Relaxed crystal structures

AgMnO4 (Imma), relaxed in r2SCAN:
{"group": "Imma", "cell": {"a": 5.868, "b": 7.167, "c": 7.608}, "sites": [["Ag", "4a", 0, 0, 0], ["Mn", "4e", 0, 0.25, 0.4065], ["O", "8h", 0, 0.0676, 0.2834], ["O", "8i", 0.2305, 0.25, 0.5236]]}

AgReO4 (Imma), no spin, relaxed in r2SCAN:
{"group": "Imma", "cell": {"a": 6.234, "b": 7.695, "c": 7.717}, "sites": [["Ag", "4a", 0, 0, 0], ["Re", "4e", 0, 0.25, 0.4237], ["O", "8h", 0, 0.0676, 0.292], ["O", "8i", 0.235, 0.25, 0.5447]]}

AgMnO4 (Cmcm), relaxed in r2SCAN:
{"group": "Cmcm", "cell": {"a": 5.762, "b": 8.551, "c": 6.972}, "sites": [["Ag", "4a", 0, 0, 0], ["Mn", "4c", 0, 0.3598, 0.25], ["O", "8f", 0, 0.2517, 0.0613], ["O", "8g", 0.2317, 0.4671, 0.25]]}
